Relaxed structures: Pnma Co2Si(001) on Fm-3m K2Te(111)

6 cells of Co2Si(001) on 4 of K2Te(111), with [100] along [1-21]; the film is strained by +4.8% and +3.8% in the plane and −2.6% along its normal. The learned potential PET-MAD placed the film on the substrate, for up to three pairs of terminations. DFT then relaxed up to 6 Å on each side of the interface, with the rest of the substrate held and the rest of the film rigid, and the same atoms of each slab alone.

The interface (96 Co, 32 K, 48 Si and 16 Te atoms), relaxed in r2SCAN+rVV10:
192
Lattice="0 9.9585 0 -11.4991 0 0 0 0 43.2" pbc="T T F"
K -5.751 3.322 6.709
K -0.001 3.322 6.709
K -8.625 8.302 6.709
K -2.876 8.302 6.709
Te -5.75 0.001 7.814
Te 0 0.001 7.814
Te -8.624 4.98 7.814
Te -2.875 4.98 7.814
K -8.616 1.669 9.028
K -2.867 1.669 9.028
K -11.491 6.648 9.028
K -5.741 6.648 9.028
K -5.75 0 11.361
K 0 0 11.361
K -8.624 4.979 11.361
K -2.875 4.979 11.361
Te -8.624 1.66 12.535
Te -2.875 1.66 12.535
Te -5.75 6.639 12.535
Te 0 6.639 12.535
K -5.75 3.32 13.709
K 0 3.32 13.709
K -8.624 8.299 13.709
K -2.875 8.299 13.709
K -8.624 1.66 16.056
K -2.875 1.66 16.056
K -5.75 6.639 16.056
K 0 6.639 16.056
Te -5.75 3.32 17.23
Te 0 3.32 17.23
Te -8.624 8.299 17.23
Te -2.875 8.299 17.23
K -5.75 0 18.403
K 0 0 18.403
K -8.624 4.979 18.403
K -2.875 4.979 18.403
K -0.017 3.298 20.761
K -8.595 8.28 20.766
Te -8.599 4.909 21.553
Te -0.014 9.888 21.551
K -5.75 3.272 21.698
K -2.861 8.248 21.686
K -8.871 1.687 21.786
K -11.241 6.668 21.78
K -2.771 1.641 21.955
K -5.84 6.623 21.954
Te -2.52 4.952 22.392
Te -6.084 9.933 22.395
Co -8.073 4.851 24.123
Co -0.529 9.831 24.123
Co -0.545 4.551 24.168
Co -4.289 4.725 24.218
Co -8.056 9.532 24.169
Co -4.311 9.694 24.218
Si -0.443 2.291 24.449
Si -8.158 7.272 24.45
Si -4.303 2.417 24.577
Si -8.122 2.557 24.582
Si -4.297 7.388 24.574
Si -0.477 7.537 24.582
Co -9.944 1.123 25.143
Co -6.26 1.118 25.119
Co -10.155 6.102 25.142
Co -2.337 6.097 25.123
Co -2.41 1.125 25.172
Co -6.194 6.104 25.174
Co -10.087 3.561 25.493
Co -6.201 3.586 25.507
Co -10.012 8.541 25.493
Co -2.399 8.564 25.507
Co -2.394 3.55 25.578
Co -6.206 8.529 25.578
Si -8.164 4.764 26.349
Si -0.436 9.743 26.349
Si -4.284 4.785 26.414
Si -0.473 4.793 26.365
Si -8.126 9.772 26.366
Si -4.316 9.765 26.412
Co -8.133 2.128 26.711
Co -4.315 2.122 26.729
Co -0.462 2.118 26.666
Co -8.138 7.098 26.667
Co -4.285 7.101 26.728
Co -0.467 7.108 26.711
Co -10.046 0.409 27.496
Co -6.227 0.425 27.51
Co -2.365 0.384 27.495
Co -10.053 5.389 27.496
Co -6.235 5.363 27.495
Co -2.372 5.404 27.51
Si -10.06 2.749 27.73
Si -2.373 2.719 27.748
Si -6.224 2.764 27.743
Si -10.039 7.729 27.73
Si -6.227 7.698 27.748
Si -2.376 7.743 27.743
Co -8.144 3.935 28.533
Co -4.299 3.926 28.549
Co -0.465 3.933 28.528
Co -8.135 8.912 28.528
Co -4.301 8.905 28.548
Co -0.457 8.915 28.533
Co -8.135 1.424 29.02
Co -4.295 1.418 29.02
Co -0.47 1.425 29.002
Co -8.13 6.404 29.002
Co -4.305 6.397 29.02
Co -0.465 6.403 29.02
Si -10.05 0.228 29.765
Si -6.217 0.228 29.765
Si -2.384 0.228 29.765
Si -10.05 5.207 29.765
Si -6.217 5.207 29.765
Si -2.384 5.207 29.765
Co -10.049 2.897 29.996
Co -6.216 2.897 29.996
Co -2.383 2.897 29.996
Co -10.049 7.876 29.996
Co -6.216 7.876 29.996
Co -2.383 7.876 29.996
Co -8.133 4.611 30.91
Co -4.3 4.611 30.91
Co -0.467 4.611 30.91
Co -8.133 9.59 30.91
Co -4.3 9.59 30.91
Co -0.467 9.59 30.91
Si -8.133 2.3 31.14
Si -4.3 2.3 31.14
Si -0.467 2.3 31.14
Si -8.133 7.279 31.14
Si -4.3 7.279 31.14
Si -0.467 7.279 31.14
Co -10.05 1.121 31.89
Co -6.217 1.121 31.89
Co -2.384 1.121 31.89
Co -10.05 6.101 31.89
Co -6.217 6.101 31.89
Co -2.384 6.101 31.89
Co -10.049 3.612 32.346
Co -6.216 3.612 32.346
Co -2.383 3.612 32.346
Co -10.049 8.591 32.346
Co -6.216 8.591 32.346
Co -2.383 8.591 32.346
Si -8.133 4.732 33.176
Si -4.3 4.732 33.176
Si -0.467 4.732 33.176
Si -8.133 9.712 33.176
Si -4.3 9.712 33.176
Si -0.467 9.712 33.176
Co -8.135 2.081 33.402
Co -4.302 2.081 33.402
Co -0.469 2.081 33.402
Co -8.135 7.06 33.402
Co -4.302 7.06 33.402
Co -0.469 7.06 33.402
Co -10.05 0.398 34.228
Co -6.217 0.398 34.228
Co -2.384 0.398 34.228
Co -10.05 5.377 34.228
Co -6.217 5.377 34.228
Co -2.384 5.377 34.228
Si -10.051 2.763 34.42
Si -6.218 2.763 34.42
Si -2.385 2.763 34.42
Si -10.051 7.742 34.42
Si -6.218 7.742 34.42
Si -2.385 7.742 34.42
Co -8.137 3.904 35.364
Co -4.304 3.904 35.364
Co -0.471 3.904 35.364
Co -8.137 8.883 35.364
Co -4.304 8.883 35.364
Co -0.471 8.883 35.364
Co -8.134 1.342 35.744
Co -4.301 1.342 35.744
Co -0.468 1.342 35.744
Co -8.134 6.321 35.744
Co -4.301 6.321 35.744
Co -0.468 6.321 35.744
Si -10.053 4.958 36.439
Si -6.22 4.958 36.439
Si -2.387 4.958 36.439
Si -10.053 9.937 36.439
Si -6.22 9.937 36.439
Si -2.387 9.937 36.439
Co -10.051 2.566 36.534
Co -6.218 2.566 36.534
Co -2.385 2.566 36.534
Co -10.051 7.546 36.534
Co -6.218 7.546 36.534
Co -2.385 7.546 36.534

The strained slab of Pnma Co2Si(001) alone (96 Co and 48 Si atoms), relaxed in r2SCAN+rVV10:
144
Lattice="0 9.9585 0 -11.4991 0 0 0 0 25.6" pbc="T T F"
Co -8.134 4.846 6.699
Co -4.295 4.847 6.7
Co -0.465 4.841 6.698
Co -8.129 9.819 6.695
Co -4.299 9.822 6.696
Co -0.464 9.828 6.7
Si -8.131 2.43 6.822
Si -4.298 2.432 6.822
Si -0.465 2.431 6.82
Si -8.131 7.409 6.821
Si -4.298 7.411 6.821
Si -0.465 7.413 6.822
Co -10.043 1.133 7.539
Co -6.215 1.135 7.539
Co -2.385 1.133 7.539
Co -10.049 6.113 7.539
Co -6.215 6.111 7.538
Co -2.379 6.113 7.538
Co -10.049 3.548 7.871
Co -6.214 3.55 7.87
Co -2.38 3.548 7.871
Co -10.046 8.528 7.871
Co -6.214 8.528 7.872
Co -2.382 8.528 7.871
Si -8.131 4.731 8.829
Si -4.297 4.73 8.829
Si -0.465 4.735 8.827
Si -8.131 9.716 8.826
Si -4.298 9.714 8.826
Si -0.465 9.707 8.828
Co -0.465 2.111 9.049
Co -8.131 2.118 9.052
Co -4.297 2.117 9.052
Co -8.13 7.092 9.051
Co -4.298 7.092 9.051
Co -0.465 7.097 9.052
Co -10.048 0.415 9.878
Co -6.214 0.416 9.878
Co -2.381 0.415 9.878
Co -10.048 5.395 9.878
Co -6.214 5.394 9.878
Co -2.381 5.396 9.878
Si -10.049 2.749 10.092
Si -6.214 2.75 10.093
Si -2.38 2.749 10.092
Si -10.046 7.729 10.092
Si -6.214 7.728 10.093
Si -2.382 7.729 10.092
Co -8.131 3.904 10.933
Co -4.298 3.904 10.933
Co -0.465 3.903 10.931
Co -8.131 8.883 10.93
Co -4.298 8.883 10.931
Co -0.465 8.883 10.933
Co -8.131 1.409 11.383
Co -4.298 1.409 11.383
Co -0.465 1.409 11.383
Co -8.131 6.389 11.383
Co -4.298 6.389 11.383
Co -0.465 6.389 11.383
Si -10.047 0.213 12.138
Si -6.214 0.213 12.138
Si -2.381 0.213 12.138
Si -10.047 5.193 12.138
Si -6.214 5.193 12.138
Si -2.381 5.193 12.138
Co -10.047 2.882 12.368
Co -6.214 2.882 12.368
Co -2.381 2.882 12.368
Co -10.047 7.862 12.368
Co -6.214 7.862 12.368
Co -2.381 7.862 12.368
Co -8.131 4.597 13.283
Co -4.298 4.597 13.283
Co -0.465 4.597 13.283
Co -8.131 9.576 13.283
Co -4.298 9.576 13.283
Co -0.465 9.576 13.283
Si -8.131 2.286 13.512
Si -4.298 2.286 13.512
Si -0.465 2.286 13.512
Si -8.131 7.265 13.512
Si -4.298 7.265 13.512
Si -0.465 7.265 13.512
Co -10.048 1.107 14.262
Co -6.215 1.107 14.262
Co -2.382 1.107 14.262
Co -10.048 6.086 14.262
Co -6.215 6.086 14.262
Co -2.382 6.086 14.262
Co -10.047 3.598 14.719
Co -6.214 3.598 14.719
Co -2.381 3.598 14.719
Co -10.047 8.577 14.719
Co -6.214 8.577 14.719
Co -2.381 8.577 14.719
Si -8.131 4.718 15.549
Si -4.298 4.718 15.549
Si -0.465 4.718 15.549
Si -8.131 9.697 15.549
Si -4.298 9.697 15.549
Si -0.465 9.697 15.549
Co -8.133 2.067 15.775
Co -4.3 2.067 15.775
Co -0.467 2.067 15.775
Co -8.133 7.046 15.775
Co -4.3 7.046 15.775
Co -0.467 7.046 15.775
Co -10.048 0.383 16.601
Co -6.215 0.383 16.601
Co -2.382 0.383 16.601
Co -10.048 5.363 16.601
Co -6.215 5.363 16.601
Co -2.382 5.363 16.601
Si -10.049 2.749 16.793
Si -6.216 2.749 16.793
Si -2.383 2.749 16.793
Si -10.049 7.728 16.793
Si -6.216 7.728 16.793
Si -2.383 7.728 16.793
Co -8.134 3.89 17.737
Co -4.301 3.89 17.737
Co -0.468 3.89 17.737
Co -8.134 8.869 17.737
Co -4.301 8.869 17.737
Co -0.468 8.869 17.737
Co -8.132 1.327 18.117
Co -4.299 1.327 18.117
Co -0.466 1.327 18.117
Co -8.132 6.307 18.117
Co -4.299 6.307 18.117
Co -0.466 6.307 18.117
Si -10.051 4.944 18.812
Si -6.218 4.944 18.812
Si -2.385 4.944 18.812
Si -10.051 9.923 18.812
Si -6.218 9.923 18.812
Si -2.385 9.923 18.812
Co -10.048 2.552 18.907
Co -6.215 2.552 18.907
Co -2.382 2.552 18.907
Co -10.048 7.531 18.907
Co -6.215 7.531 18.907
Co -2.382 7.531 18.907
